Relaxed structures from a DFT study of C at the Σ9 (221)[1-10] symmetric tilt grain boundary in bcc Mo

They can include metastable forms and reference structures, such as a clean host or a free molecule. Learned potentials proposed many of the starting structures, and made any amorphous part.

A periodic cell (1 C and 144 Mo atoms), relaxed in r2SCAN with the first 21 atoms held:
145
Lattice="6.6838 6.6838 0 -6.6838 6.6838 0 0 0 25.7116" pbc="T T T"
Mo -2.228 5.874 0.525
Mo 2.228 5.874 0.525
Mo 0 12.558 0.525
Mo 0 4.36 0.55
Mo -2.228 11.044 0.55
Mo 2.228 11.044 0.55
Mo -2.228 2.847 0.97
Mo 2.228 2.847 0.97
Mo 0 9.531 0.97
Mo 0 1.44 1.784
Mo -2.228 8.124 1.784
Mo 2.228 8.124 1.784
Mo -2.228 5.255 23.908
Mo 2.228 5.255 23.908
Mo 0 11.939 23.908
Mo -4.456 6.87 24.622
Mo 0 6.87 24.622
Mo 4.456 6.87 24.622
Mo 0 1.664 24.924
Mo -2.228 8.348 24.924
Mo 2.228 8.348 24.924
Mo -4.454 6.614 2.273
Mo 0.002 6.612 2.275
Mo 4.459 6.615 2.273
Mo -2.225 5.049 2.834
Mo 2.232 5.05 2.835
Mo 0.003 11.734 2.835
Mo 0.004 3.602 3.245
Mo -2.224 10.287 3.245
Mo 2.232 10.287 3.245
Mo -4.451 8.806 3.8
Mo 0.004 8.807 3.798
Mo 4.459 8.806 3.8
Mo 0.005 0.653 4.361
Mo -2.224 7.336 4.362
Mo 2.232 7.337 4.36
Mo -4.45 5.834 4.869
Mo 0.005 5.836 4.867
Mo 4.462 5.834 4.868
Mo -2.222 4.344 5.384
Mo 2.233 4.344 5.383
Mo 0.006 11.027 5.383
Mo 0.009 2.861 5.909
Mo -2.221 9.544 5.912
Mo 2.232 9.543 5.91
Mo -4.448 8.062 6.432
Mo 0.007 8.061 6.431
Mo 4.464 8.061 6.43
Mo -2.221 6.571 6.964
Mo 2.237 6.569 6.964
Mo 0.011 13.255 6.966
Mo -4.448 5.09 7.489
Mo 0.009 5.086 7.493
Mo 4.468 5.09 7.489
Mo -2.222 3.597 7.995
Mo 2.241 3.596 8.002
Mo 0.007 10.285 8.004
Mo 0.015 2.116 8.52
Mo -2.218 8.81 8.52
Mo 2.236 8.805 8.519
Mo -4.442 7.307 9.072
Mo 0.014 7.321 9.051
Mo 4.47 7.303 9.059
Mo -2.214 5.834 9.579
Mo 2.24 5.829 9.574
Mo 0.012 12.516 9.585
Mo 0.005 4.351 10.108
Mo -2.214 11.035 10.143
Mo 2.229 11.035 10.128
Mo -2.213 2.838 10.594
Mo 2.233 2.873 10.629
Mo 0.013 9.557 10.633
Mo 0.019 1.45 11.047
Mo -2.223 8.141 11.036
Mo 2.253 8.134 11.045
Mo 0.039 6.537 11.711
Mo 4.463 6.516 11.737
Mo -4.442 6.507 11.755
Mo -2.285 4.938 12.05
Mo 2.259 5.034 12.065
Mo 0.003 11.744 12.074
Mo -0.007 0.82 13.382
Mo -2.236 2.307 13.415
Mo 2.232 2.318 13.401
C -0.883 5.765 13.406
Mo -2.202 7.475 13.368
Mo 2.231 7.481 13.381
Mo 0.016 9.055 13.394
Mo 0.002 3.884 13.848
Mo -2.218 10.492 13.816
Mo 2.19 10.504 13.826
Mo 2.277 5.22 14.661
Mo -0.003 11.923 14.657
Mo -2.394 5.175 14.757
Mo -0.003 6.714 15.077
Mo 4.457 6.743 15.138
Mo -4.476 6.769 15.15
Mo -0.005 1.62 15.71
Mo -2.242 8.309 15.694
Mo 2.223 8.303 15.701
Mo -2.239 3.034 16.148
Mo 2.223 3.071 16.116
Mo -0.01 9.742 16.107
Mo -4.498 4.546 16.71
Mo -0.014 4.547 16.667
Mo 4.458 4.548 16.674
Mo 2.213 6.022 17.227
Mo -0.012 12.703 17.236
Mo -2.232 6.034 17.251
Mo -4.461 7.526 17.746
Mo -0.007 7.523 17.742
Mo 4.447 7.518 17.749
Mo -0.004 2.331 18.262
Mo -2.236 9.021 18.254
Mo 2.215 9.012 18.259
Mo -2.237 3.815 18.791
Mo 2.219 3.818 18.783
Mo -0.014 10.499 18.796
Mo -4.468 5.3 19.314
Mo -0.005 5.301 19.309
Mo 4.447 5.303 19.305
Mo -0.006 0.111 19.845
Mo -2.235 6.794 19.846
Mo 2.221 6.792 19.842
Mo -4.459 8.278 20.366
Mo -0.005 8.276 20.362
Mo 4.45 8.277 20.366
Mo -0.005 3.09 20.88
Mo -2.236 9.772 20.879
Mo 2.221 9.771 20.882
Mo -2.232 4.565 21.397
Mo 2.224 4.565 21.395
Mo -0.007 11.246 21.396
Mo -4.461 6.065 21.945
Mo -0.003 6.066 21.942
Mo 4.452 6.065 21.943
Mo -0.004 0.859 22.453
Mo -2.231 7.543 22.451
Mo 2.224 7.543 22.451
Mo -2.232 2.341 23.019
Mo 2.224 2.341 23.018
Mo -0.004 9.027 23.021
Mo -0.002 3.826 23.498
Mo -2.231 10.51 23.5
Mo 2.225 10.51 23.5

A periodic cell (1 C and 144 Mo atoms), relaxed in r2SCAN with the first 21 atoms held:
145
Lattice="6.6838 6.6838 0 -6.6838 6.6838 0 0 0 25.7116" pbc="T T T"
Mo -2.228 5.874 0.525
Mo 2.228 5.874 0.525
Mo 0 12.558 0.525
Mo 0 4.36 0.55
Mo -2.228 11.044 0.55
Mo 2.228 11.044 0.55
Mo -2.228 2.847 0.97
Mo 2.228 2.847 0.97
Mo 0 9.531 0.97
Mo 0 1.44 1.784
Mo -2.228 8.124 1.784
Mo 2.228 8.124 1.784
Mo -2.228 5.255 23.908
Mo 2.228 5.255 23.908
Mo 0 11.939 23.908
Mo -4.456 6.87 24.622
Mo 0 6.87 24.622
Mo 4.456 6.87 24.622
Mo 0 1.664 24.924
Mo -2.228 8.348 24.924
Mo 2.228 8.348 24.924
Mo -4.456 6.612 2.27
Mo 0.001 6.612 2.27
Mo 4.456 6.613 2.271
Mo -2.228 5.047 2.836
Mo 2.228 5.047 2.834
Mo -0.001 11.731 2.834
Mo -0.001 3.6 3.244
Mo -2.228 10.284 3.241
Mo 2.23 10.284 3.244
Mo -4.457 8.802 3.796
Mo 0.002 8.802 3.796
Mo 4.456 8.803 3.797
Mo -0.001 0.648 4.359
Mo -2.229 7.333 4.357
Mo 2.229 7.332 4.359
Mo -4.456 5.828 4.867
Mo 0.001 5.829 4.867
Mo 4.456 5.83 4.866
Mo -2.228 4.343 5.383
Mo 2.224 4.334 5.376
Mo 0.004 11.018 5.376
Mo -0.003 2.856 5.91
Mo -2.228 9.532 5.905
Mo 2.231 9.54 5.911
Mo -4.458 8.049 6.429
Mo 0.002 8.05 6.429
Mo 4.455 8.064 6.426
Mo -2.228 6.555 6.965
Mo 2.228 6.563 6.96
Mo 0.001 13.246 6.96
Mo -4.457 5.077 7.494
Mo 0.003 5.078 7.494
Mo 4.457 5.083 7.458
Mo -2.228 3.596 8.018
Mo 2.229 3.584 7.992
Mo -0.001 10.268 7.992
Mo -0.004 2.113 8.521
Mo -2.228 8.775 8.503
Mo 2.232 8.796 8.521
Mo 4.456 7.304 9.04
Mo -4.456 7.284 9.06
Mo 0.002 7.283 9.061
Mo -2.228 5.823 9.596
Mo 2.228 5.825 9.581
Mo 0.001 12.509 9.58
Mo -2.227 11.014 10.055
Mo 0.026 4.349 10.179
Mo 2.202 11.035 10.179
Mo 2.21 2.801 10.59
Mo -2.228 2.89 10.618
Mo 0.017 9.484 10.59
Mo 0.035 1.45 11.042
Mo -2.227 8.078 11.025
Mo 2.196 8.136 11.043
Mo 4.457 6.756 11.718
Mo -4.475 6.467 11.801
Mo 0.02 6.468 11.8
C 4.457 4.704 12.094
Mo 2.378 4.92 12.093
Mo -2.227 5.029 12.091
Mo -0.15 11.604 12.092
Mo -0.026 0.799 13.376
Mo 2.213 2.295 13.434
Mo -2.228 7.499 13.376
Mo 2.253 7.482 13.376
Mo 0.013 8.98 13.432
Mo -2.229 2.358 13.452
Mo -0.008 3.847 13.835
Mo 2.233 10.53 13.834
Mo -2.23 10.517 13.948
Mo -2.229 5.251 14.662
Mo 2.19 5.257 14.674
Mo 0.035 11.942 14.673
Mo -4.453 6.757 15.149
Mo -0.005 6.759 15.149
Mo 4.455 6.769 15.158
Mo -0.001 1.635 15.7
Mo -2.229 8.295 15.727
Mo 2.227 8.318 15.7
Mo -2.229 3.089 16.124
Mo 2.217 3.075 16.132
Mo 0.01 9.759 16.131
Mo -4.452 4.561 16.683
Mo -0.007 4.562 16.684
Mo 4.455 4.565 16.688
Mo -2.229 6.037 17.239
Mo 2.223 6.035 17.244
Mo 0.001 12.718 17.243
Mo 4.454 7.534 17.744
Mo -4.461 7.535 17.753
Mo 0.003 7.535 17.753
Mo -0.004 2.343 18.261
Mo -2.23 9.029 18.265
Mo 2.228 9.027 18.261
Mo -2.229 3.823 18.793
Mo 2.225 3.826 18.792
Mo 0.001 10.511 18.792
Mo -4.456 5.311 19.311
Mo -0.003 5.31 19.312
Mo 4.454 5.311 19.312
Mo -0.003 0.119 19.846
Mo -2.228 6.802 19.845
Mo 2.229 6.803 19.846
Mo -4.456 8.285 20.369
Mo -0.001 8.285 20.368
Mo 4.456 8.285 20.368
Mo -0.001 3.095 20.882
Mo -2.23 9.778 20.883
Mo 2.227 9.779 20.882
Mo -2.229 4.57 21.399
Mo 2.226 4.571 21.399
Mo 0 11.254 21.398
Mo -4.457 6.071 21.946
Mo -0.001 6.07 21.945
Mo 4.455 6.069 21.945
Mo -0.001 0.863 22.454
Mo -2.229 7.547 22.454
Mo 2.226 7.548 22.454
Mo -2.228 2.344 23.018
Mo 2.227 2.344 23.021
Mo 0 9.028 23.02
Mo -0.001 3.827 23.502
Mo -2.229 10.511 23.501
Mo 2.227 10.511 23.502

A periodic cell (1 C and 144 Mo atoms), relaxed in r2SCAN with the first 21 atoms held:
145
Lattice="6.6838 6.6838 0 -6.6838 6.6838 0 0 0 25.7116" pbc="T T T"
Mo -2.228 5.874 0.525
Mo 2.228 5.874 0.525
Mo 0 12.558 0.525
Mo 0 4.36 0.55
Mo -2.228 11.044 0.55
Mo 2.228 11.044 0.55
Mo -2.228 2.847 0.97
Mo 2.228 2.847 0.97
Mo 0 9.531 0.97
Mo 0 1.44 1.784
Mo -2.228 8.124 1.784
Mo 2.228 8.124 1.784
Mo -2.228 5.255 23.908
Mo 2.228 5.255 23.908
Mo 0 11.939 23.908
Mo -4.456 6.87 24.622
Mo 0 6.87 24.622
Mo 4.456 6.87 24.622
Mo 0 1.664 24.924
Mo -2.228 8.348 24.924
Mo 2.228 8.348 24.924
Mo -4.461 6.604 2.273
Mo -0.003 6.604 2.272
Mo 4.451 6.604 2.267
Mo -2.234 5.035 2.833
Mo 2.217 5.034 2.832
Mo -0.008 11.718 2.83
Mo -0.011 3.587 3.247
Mo -2.238 10.27 3.246
Mo 2.223 10.272 3.249
Mo -4.463 8.786 3.799
Mo -0.007 8.784 3.799
Mo 4.449 8.788 3.799
Mo -0.012 0.632 4.354
Mo -2.241 7.311 4.361
Mo 2.217 7.31 4.359
Mo -4.463 5.809 4.866
Mo -0.014 5.809 4.874
Mo 4.438 5.807 4.861
Mo -2.241 4.316 5.389
Mo 2.204 4.308 5.374
Mo -0.015 10.996 5.373
Mo -0.013 2.831 5.917
Mo -2.245 9.504 5.909
Mo 2.219 9.513 5.91
Mo -4.469 8.023 6.432
Mo -0.014 8.019 6.426
Mo 4.434 8.031 6.43
Mo -0.018 13.225 6.931
Mo -2.246 6.533 6.978
Mo 2.208 6.528 6.97
Mo -4.472 5.045 7.493
Mo -0.01 5.045 7.498
Mo 4.398 5.039 7.452
Mo 2.21 3.542 8.017
Mo -2.24 3.562 8.02
Mo -0.017 10.208 7.979
Mo -0.012 2.069 8.506
Mo -2.244 8.759 8.516
Mo 2.212 8.766 8.521
Mo -4.464 7.223 9.126
Mo -0.003 7.254 9.079
Mo 4.414 7.285 9.073
Mo -0.194 12.397 9.427
Mo -2.2 5.789 9.593
Mo 2.211 5.794 9.595
Mo 0.014 4.268 10.163
Mo -2.282 10.966 10.162
Mo 2.236 11.045 10.159
Mo -2.207 2.798 10.624
Mo -0.027 9.5 10.591
Mo 2.234 2.838 10.659
C -5.401 6.19 10.758
Mo 0.073 1.305 11.013
Mo -2.238 8.081 11.017
Mo 2.212 8.125 11.042
Mo -0.001 6.49 11.795
Mo 4.466 6.465 11.811
Mo -0.012 11.647 12.037
Mo -2.166 4.936 12.069
Mo 2.219 5.041 12.084
Mo -4.345 6.321 12.496
Mo 0.027 0.904 13.393
Mo -2.204 2.369 13.441
Mo 2.259 7.529 13.378
Mo -2.159 7.58 13.378
Mo 0.037 9.072 13.422
Mo 2.269 2.441 13.456
Mo 0.027 3.896 13.846
Mo -2.204 10.595 13.832
Mo 2.248 10.577 13.895
Mo 0.029 12.006 14.628
Mo -2.195 5.32 14.651
Mo 2.253 5.307 14.659
Mo -4.418 6.831 15.206
Mo 0.034 6.794 15.153
Mo 4.483 6.794 15.151
Mo 0.021 1.678 15.716
Mo -2.202 8.367 15.715
Mo 2.248 8.356 15.705
Mo -2.207 3.13 16.118
Mo 2.251 3.137 16.13
Mo 0.02 9.816 16.11
Mo -4.437 4.603 16.677
Mo 0.024 4.605 16.686
Mo 4.479 4.609 16.679
Mo -2.205 6.074 17.246
Mo 2.247 6.08 17.24
Mo 0.017 12.76 17.243
Mo 0.016 7.574 17.748
Mo 4.476 7.574 17.748
Mo -4.44 7.578 17.76
Mo 0.014 2.383 18.27
Mo -2.211 9.066 18.266
Mo 2.243 9.061 18.259
Mo -2.215 3.86 18.791
Mo 2.244 3.863 18.793
Mo 0.016 10.544 18.789
Mo -4.442 5.339 19.314
Mo 0.015 5.343 19.313
Mo 4.467 5.341 19.31
Mo 0.009 0.144 19.846
Mo -2.214 6.829 19.847
Mo 2.24 6.833 19.846
Mo -4.444 8.309 20.37
Mo 0.012 8.31 20.368
Mo 4.466 8.309 20.368
Mo 0.008 3.116 20.883
Mo -2.217 9.801 20.883
Mo 2.238 9.8 20.883
Mo -2.219 4.588 21.396
Mo 2.236 4.589 21.397
Mo 0.007 11.273 21.395
Mo -4.45 6.085 21.945
Mo 0.007 6.085 21.945
Mo 4.461 6.086 21.945
Mo 0.006 0.876 22.456
Mo -2.222 7.56 22.455
Mo 2.233 7.559 22.454
Mo -2.224 2.354 23.018
Mo 2.233 2.356 23.019
Mo 0.005 9.038 23.019
Mo 0.003 3.834 23.501
Mo -2.225 10.519 23.501
Mo 2.23 10.518 23.5

A periodic cell (1 C and 144 Mo atoms), relaxed in r2SCAN with the first 21 atoms held:
145
Lattice="6.6838 6.6838 0 -6.6838 6.6838 0 0 0 25.7116" pbc="T T T"
Mo -2.228 5.874 0.525
Mo 2.228 5.874 0.525
Mo 0 12.558 0.525
Mo 0 4.36 0.55
Mo -2.228 11.044 0.55
Mo 2.228 11.044 0.55
Mo -2.228 2.847 0.97
Mo 2.228 2.847 0.97
Mo 0 9.531 0.97
Mo 0 1.44 1.784
Mo -2.228 8.124 1.784
Mo 2.228 8.124 1.784
Mo -2.228 5.255 23.908
Mo 2.228 5.255 23.908
Mo 0 11.939 23.908
Mo -4.456 6.87 24.622
Mo 0 6.87 24.622
Mo 4.456 6.87 24.622
Mo 0 1.664 24.924
Mo -2.228 8.348 24.924
Mo 2.228 8.348 24.924
Mo -4.453 6.621 2.276
Mo 0.003 6.622 2.276
Mo 4.459 6.62 2.276
Mo -2.223 5.06 2.838
Mo 2.235 5.061 2.839
Mo 0.005 11.743 2.839
Mo 0.006 3.613 3.246
Mo -2.222 10.295 3.244
Mo 2.236 10.297 3.245
Mo -4.451 8.819 3.803
Mo 0.007 8.819 3.803
Mo 4.462 8.819 3.8
Mo 0.009 0.67 4.362
Mo -2.221 7.353 4.363
Mo 2.234 7.354 4.362
Mo -4.447 5.852 4.872
Mo 0.01 5.852 4.87
Mo 4.466 5.855 4.874
Mo -2.217 4.366 5.386
Mo 2.237 4.362 5.386
Mo 0.011 11.045 5.383
Mo 0.009 2.883 5.915
Mo -2.217 9.566 5.915
Mo 2.242 9.567 5.915
Mo -4.442 8.086 6.439
Mo 0.01 8.087 6.436
Mo 4.469 8.087 6.434
Mo -2.215 6.598 6.966
Mo 2.24 6.599 6.964
Mo 0.017 13.283 6.968
Mo -4.445 5.114 7.491
Mo 0.021 5.114 7.493
Mo 4.472 5.115 7.491
Mo -2.211 3.631 8.011
Mo 2.244 3.626 8.008
Mo 0.015 10.311 8.01
Mo 0.019 2.151 8.536
Mo -2.212 8.84 8.543
Mo 2.248 8.836 8.528
Mo -4.427 7.347 9.069
Mo 0.008 7.348 9.064
Mo 4.477 7.346 9.055
Mo -2.212 5.85 9.574
Mo 2.25 5.863 9.574
Mo 0.025 12.547 9.578
Mo 0.024 4.383 10.137
Mo -2.207 11.076 10.111
Mo 2.248 11.069 10.144
Mo -2.207 2.905 10.647
Mo 2.248 2.913 10.672
Mo 0.03 9.592 10.652
Mo 2.24 8.166 11.048
Mo 0.037 1.484 11.063
Mo -2.208 8.157 11.085
Mo -4.43 6.573 11.724
Mo 0.026 6.556 11.699
Mo 4.494 6.595 11.692
Mo -2.196 5.068 12.065
Mo 2.241 5.105 12.073
Mo 0.032 11.771 12.09
Mo -2.174 10.421 12.932
Mo 0.007 0.766 13.384
Mo -2.21 2.315 13.391
Mo 2.256 2.292 13.443
Mo -2.193 7.354 13.395
Mo 2.283 7.452 13.375
Mo 0.064 8.95 13.375
Mo 0.002 3.802 13.791
Mo 2.232 10.48 13.784
Mo 2.265 5.139 14.677
Mo -2.239 5.161 14.668
Mo 0.022 11.865 14.676
C -3.084 10.163 14.828
Mo -4.471 6.694 15.136
Mo 0.02 6.71 15.097
Mo 4.477 6.739 15.112
Mo -2.247 8.372 15.639
Mo -0.033 1.577 15.714
Mo 2.241 8.252 15.7
Mo -2.236 3.036 16.119
Mo 0.054 9.719 16.115
Mo 2.085 2.983 16.247
Mo 4.447 4.502 16.598
Mo -4.449 4.516 16.67
Mo -0.025 4.538 16.666
Mo -2.232 6.01 17.217
Mo 2.21 5.992 17.229
Mo -0.004 12.673 17.229
Mo -4.459 7.479 17.748
Mo -0.018 7.505 17.714
Mo 4.444 7.484 17.745
Mo -0.044 2.298 18.28
Mo -2.237 8.996 18.254
Mo 2.224 8.988 18.251
Mo -2.238 3.794 18.783
Mo 2.217 3.8 18.796
Mo -0.011 10.478 18.772
Mo -4.461 5.279 19.305
Mo -0.014 5.283 19.303
Mo 4.449 5.278 19.294
Mo -0.006 0.084 19.839
Mo -2.231 6.778 19.836
Mo 2.214 6.777 19.835
Mo -4.465 8.259 20.362
Mo -0.005 8.26 20.353
Mo 4.442 8.252 20.368
Mo -0.01 3.072 20.878
Mo -2.231 9.756 20.874
Mo 2.219 9.759 20.871
Mo -2.235 4.55 21.394
Mo 2.223 4.551 21.394
Mo -0.01 11.233 21.392
Mo -4.458 6.054 21.941
Mo -0.006 6.055 21.939
Mo 4.45 6.052 21.94
Mo -0.007 0.848 22.449
Mo -2.231 7.535 22.446
Mo 2.221 7.532 22.448
Mo -2.232 2.334 23.017
Mo 2.225 2.333 23.015
Mo -0.002 9.017 23.012
Mo -0.004 3.82 23.499
Mo -2.232 10.504 23.497
Mo 2.223 10.504 23.497

A periodic cell (1 C and 144 Mo atoms), relaxed in r2SCAN with the first 21 atoms held:
145
Lattice="6.6838 6.6838 0 -6.6838 6.6838 0 0 0 25.7116" pbc="T T T"
Mo -2.228 5.874 0.525
Mo 2.228 5.874 0.525
Mo 0 12.558 0.525
Mo 0 4.36 0.55
Mo -2.228 11.044 0.55
Mo 2.228 11.044 0.55
Mo -2.228 2.847 0.97
Mo 2.228 2.847 0.97
Mo 0 9.531 0.97
Mo 0 1.44 1.784
Mo -2.228 8.124 1.784
Mo 2.228 8.124 1.784
Mo -2.228 5.255 23.908
Mo 2.228 5.255 23.908
Mo 0 11.939 23.908
Mo -4.456 6.87 24.622
Mo 0 6.87 24.622
Mo 4.456 6.87 24.622
Mo 0 1.664 24.924
Mo -2.228 8.348 24.924
Mo 2.228 8.348 24.924
Mo -4.456 6.621 2.275
Mo 0 6.621 2.274
Mo 4.455 6.622 2.274
Mo -2.228 5.059 2.836
Mo 2.229 5.061 2.838
Mo -0.001 11.745 2.837
Mo 0.001 3.613 3.243
Mo -2.228 10.297 3.243
Mo 2.228 10.297 3.243
Mo -4.457 8.821 3.799
Mo 0.001 8.82 3.798
Mo 4.456 8.82 3.798
Mo 0 0.671 4.359
Mo -2.228 7.355 4.359
Mo 2.227 7.354 4.359
Mo -4.456 5.853 4.867
Mo 0 5.853 4.867
Mo 4.456 5.854 4.869
Mo -2.228 4.367 5.381
Mo 2.225 4.364 5.382
Mo 0.002 11.048 5.382
Mo -0.002 2.884 5.911
Mo -2.228 9.568 5.907
Mo 2.229 9.568 5.911
Mo -4.455 8.088 6.431
Mo -0.003 8.088 6.431
Mo 4.455 8.091 6.431
Mo -2.228 6.598 6.961
Mo 2.228 6.602 6.96
Mo 0.001 13.285 6.96
Mo -4.457 5.116 7.486
Mo 0.003 5.117 7.487
Mo 4.457 5.118 7.487
Mo -2.228 3.628 8.003
Mo 2.231 3.63 8.004
Mo -0.004 10.314 8.004
Mo 0.001 2.156 8.528
Mo -2.228 8.841 8.531
Mo 2.227 8.839 8.528
Mo -4.453 7.349 9.054
Mo -0.003 7.349 9.055
Mo 4.456 7.345 9.054
Mo -2.228 5.854 9.567
Mo 2.224 5.864 9.57
Mo 0.004 12.549 9.57
Mo -0.002 4.388 10.128
Mo -2.228 11.081 10.114
Mo 2.229 11.072 10.127
Mo -2.228 2.911 10.633
Mo 2.223 2.91 10.652
Mo 0.003 9.594 10.65
Mo -2.227 8.14 11.047
Mo 0.017 1.487 11.063
Mo 2.213 8.171 11.062
Mo -4.435 6.571 11.698
Mo -0.022 6.569 11.7
Mo 4.456 6.619 11.659
Mo -2.228 5.072 12.059
Mo 2.185 5.103 12.079
Mo 0.042 11.784 12.077
Mo -2.23 10.45 12.898
Mo -0.028 0.727 13.389
Mo 2.2 2.248 13.382
Mo -2.227 2.32 13.37
Mo 2.255 7.416 13.387
Mo -2.229 7.461 13.407
Mo 0.028 8.932 13.381
Mo 0.005 3.776 13.814
Mo 2.221 10.461 13.81
Mo -2.228 5.186 14.643
C 4.454 4.809 14.669
Mo 2.373 5.082 14.678
Mo -0.147 11.761 14.678
Mo -4.473 6.686 15.092
Mo 0.017 6.686 15.091
Mo 4.456 6.878 15.147
Mo 0.01 1.601 15.704
Mo -2.229 8.271 15.724
Mo 2.217 8.284 15.704
Mo -2.228 3.07 16.12
Mo 2.201 2.979 16.168
Mo 0.027 9.662 16.169
Mo -4.477 4.531 16.633
Mo 0.02 4.531 16.634
Mo 4.455 4.512 16.742
Mo -2.229 6.011 17.203
Mo 2.225 6.002 17.233
Mo 0.001 12.685 17.233
Mo -4.462 7.488 17.745
Mo 0.005 7.488 17.744
Mo 4.456 7.507 17.764
Mo -0.007 2.313 18.258
Mo -2.229 8.974 18.271
Mo 2.233 8.997 18.258
Mo -2.228 3.8 18.772
Mo 2.228 3.794 18.797
Mo 0.001 10.478 18.797
Mo -4.453 5.281 19.298
Mo -0.004 5.28 19.297
Mo 4.455 5.284 19.332
Mo 0 0.092 19.847
Mo -2.229 6.77 19.841
Mo 2.227 6.776 19.847
Mo -4.458 8.258 20.363
Mo 0.003 8.257 20.363
Mo 4.456 8.269 20.368
Mo -0.001 3.077 20.876
Mo -2.228 9.754 20.881
Mo 2.227 9.76 20.876
Mo -2.228 4.555 21.393
Mo 2.224 4.55 21.399
Mo 0.003 11.233 21.4
Mo -4.456 6.055 21.942
Mo -0.001 6.055 21.942
Mo 4.456 6.057 21.944
Mo -0.002 0.852 22.45
Mo -2.228 7.535 22.45
Mo 2.228 7.535 22.45
Mo -2.229 2.337 23.019
Mo 2.228 2.334 23.02
Mo -0.001 9.018 23.021
Mo -0.003 3.822 23.499
Mo -2.23 10.504 23.502
Mo 2.229 10.507 23.499

A periodic cell (1 C and 143 Mo atoms), relaxed in r2SCAN with the first 21 atoms held:
144
Lattice="6.6838 6.6838 0 -6.6838 6.6838 0 0 0 25.7116" pbc="T T T"
Mo -2.228 5.874 0.525
Mo 2.228 5.874 0.525
Mo 0 12.558 0.525
Mo 0 4.36 0.55
Mo -2.228 11.044 0.55
Mo 2.228 11.044 0.55
Mo -2.228 2.847 0.97
Mo 2.228 2.847 0.97
Mo 0 9.531 0.97
Mo 0 1.44 1.784
Mo -2.228 8.124 1.784
Mo 2.228 8.124 1.784
Mo -2.228 5.255 23.908
Mo 2.228 5.255 23.908
Mo 0 11.939 23.908
Mo -4.456 6.87 24.622
Mo 0 6.87 24.622
Mo 4.456 6.87 24.622
Mo 0 1.664 24.924
Mo -2.228 8.348 24.924
Mo 2.228 8.348 24.924
Mo -4.456 6.606 2.291
Mo 0 6.608 2.289
Mo 4.456 6.605 2.292
Mo -2.231 5.04 2.847
Mo 2.228 5.042 2.848
Mo 0 11.724 2.85
Mo 0 3.592 3.265
Mo -2.227 10.271 3.261
Mo 2.224 10.272 3.262
Mo -4.454 8.792 3.829
Mo 0.001 8.789 3.832
Mo 4.455 8.791 3.828
Mo 0 0.641 4.381
Mo -2.229 7.315 4.387
Mo 2.228 7.315 4.388
Mo -4.458 5.812 4.906
Mo -0.002 5.81 4.898
Mo 4.458 5.812 4.906
Mo -2.231 4.321 5.412
Mo 2.23 4.321 5.412
Mo -0.001 11.005 5.414
Mo 0 2.842 5.956
Mo -2.227 9.523 5.95
Mo 2.228 9.522 5.95
Mo -4.471 8.038 6.462
Mo -0.002 8.032 6.459
Mo 4.469 8.037 6.462
Mo -2.229 6.522 7.008
Mo 2.228 6.521 7.008
Mo -0.002 13.221 7.015
Mo -4.461 5.073 7.521
Mo -0.001 5.055 7.531
Mo 4.46 5.072 7.522
Mo -2.227 3.597 8.093
Mo 2.226 3.595 8.095
Mo -0.001 10.203 8.153
Mo -2.262 8.74 8.468
Mo 2.26 8.74 8.467
Mo -0.001 2.131 8.561
Mo 0.001 7.162 9.113
Mo -4.446 7.287 9.123
Mo 4.442 7.289 9.124
Mo -2.228 5.869 9.707
Mo 2.228 5.868 9.705
Mo -0.001 12.631 9.657
Mo -2.206 11.077 10.119
Mo 2.205 11.079 10.117
C -0.001 10.485 10.247
Mo 0 4.282 10.265
Mo -2.453 2.642 10.71
Mo 2.448 2.637 10.712
Mo -0.003 1.563 11.009
Mo -1.283 8.78 10.986
Mo 1.285 8.781 10.984
Mo -2.24 4.746 12.039
Mo 2.238 4.745 12.037
Mo 0 11.284 12.11
Mo -4.52 6.197 12.238
Mo 4.523 6.195 12.238
Mo 0.001 6.265 12.181
Mo -2.303 7.531 12.986
Mo 2.303 7.53 12.982
Mo 0.001 0.807 13.286
Mo -2.2 2.375 13.465
Mo 2.201 2.377 13.467
Mo -0.001 9.015 13.511
Mo -0.001 3.865 13.883
Mo -2.24 10.525 13.886
Mo 2.24 10.524 13.886
Mo -2.234 5.356 14.545
Mo 2.236 5.355 14.545
Mo 0 11.993 14.618
Mo 0.001 6.807 15.036
Mo -4.443 6.794 15.093
Mo 4.442 6.795 15.092
Mo -2.239 8.325 15.575
Mo 2.24 8.324 15.573
Mo 0.001 1.646 15.66
Mo -2.228 3.109 16.073
Mo 2.229 3.109 16.074
Mo 0 9.777 16.101
Mo -4.447 4.581 16.631
Mo 0 4.599 16.619
Mo 4.448 4.582 16.633
Mo -2.22 6.07 17.157
Mo 2.22 6.069 17.157
Mo 0 12.746 17.189
Mo -4.448 7.558 17.699
Mo 0.001 7.56 17.681
Mo 4.449 7.559 17.7
Mo 0 2.371 18.225
Mo -2.233 9.043 18.212
Mo 2.233 9.043 18.212
Mo -2.226 3.852 18.746
Mo 2.227 3.852 18.747
Mo 0.001 10.527 18.747
Mo -4.452 5.329 19.269
Mo 0 5.335 19.266
Mo 4.452 5.329 19.27
Mo 0 0.134 19.812
Mo -2.223 6.819 19.805
Mo 2.224 6.819 19.805
Mo -4.456 8.295 20.335
Mo 0 8.297 20.328
Mo 4.456 8.297 20.334
Mo -2.229 9.79 20.848
Mo 2.228 9.79 20.848
Mo 0 3.11 20.851
Mo -2.227 4.581 21.371
Mo 2.226 4.582 21.37
Mo -0.001 11.265 21.371
Mo -4.454 6.075 21.919
Mo 0 6.076 21.92
Mo 4.454 6.075 21.919
Mo 0 0.869 22.438
Mo -2.227 7.552 22.434
Mo 2.228 7.553 22.434
Mo -2.227 2.347 22.994
Mo 2.228 2.346 22.994
Mo 0 9.03 22.994
Mo 0 3.832 23.481
Mo -2.228 10.514 23.48
Mo 2.228 10.516 23.479
